Relaxed crystal structures

ScNb2Al4 (I4/mmm), relaxed in r2SCAN:
{"group": "I4/mmm", "cell": {"a": 6.766, "c": 5.448}, "sites": [["Sc", "2a", 0, 0, 0], ["Nb", "4d", 0, 0.5, 0.25], ["Al", "8h", 0.3031, 0.3031, 0]]}

ZrNb3Al2C2 (Cm), relaxed in r2SCAN:
{"group": "Cm", "cell": {"a": 5.464, "b": 9.456, "c": 14.042, "beta": 89.97}, "sites": [["Zr", "2a", 0, 0, 0.11], ["Zr", "2a", 0.002, 0, 0.3988], ["Zr", "2a", 0.3301, 0, 0.6009], ["Nb", "4b", -0.001, 0.3336, 0.0862], ["Nb", "4b", -0.0018, 0.3349, 0.4215], ["Nb", "4b", 0.836, 0.1644, 0.5913], ["Nb", "4b", 0.8354, 0.1643, 0.9176], ["Nb", "2a", 0.3286, 0, 0.9126], ["Al", "2a", 0.4699, 0, 0.2534], ["Al", "4b", 0.763, 0.2357, 0.2542], ["Al", "2a", 0.9738, 0, 0.7567], ["Al", "4b", 0.5147, 0.181, 0.7567], ["C", "2a", 0.6649, 0, 0.0029], ["C", "4b", 0.6669, 0.3348, 0.0027], ["C", "2a", 0.6706, 0, 0.5047], ["C", "4b", 0.6651, 0.3318, 0.5048]]}
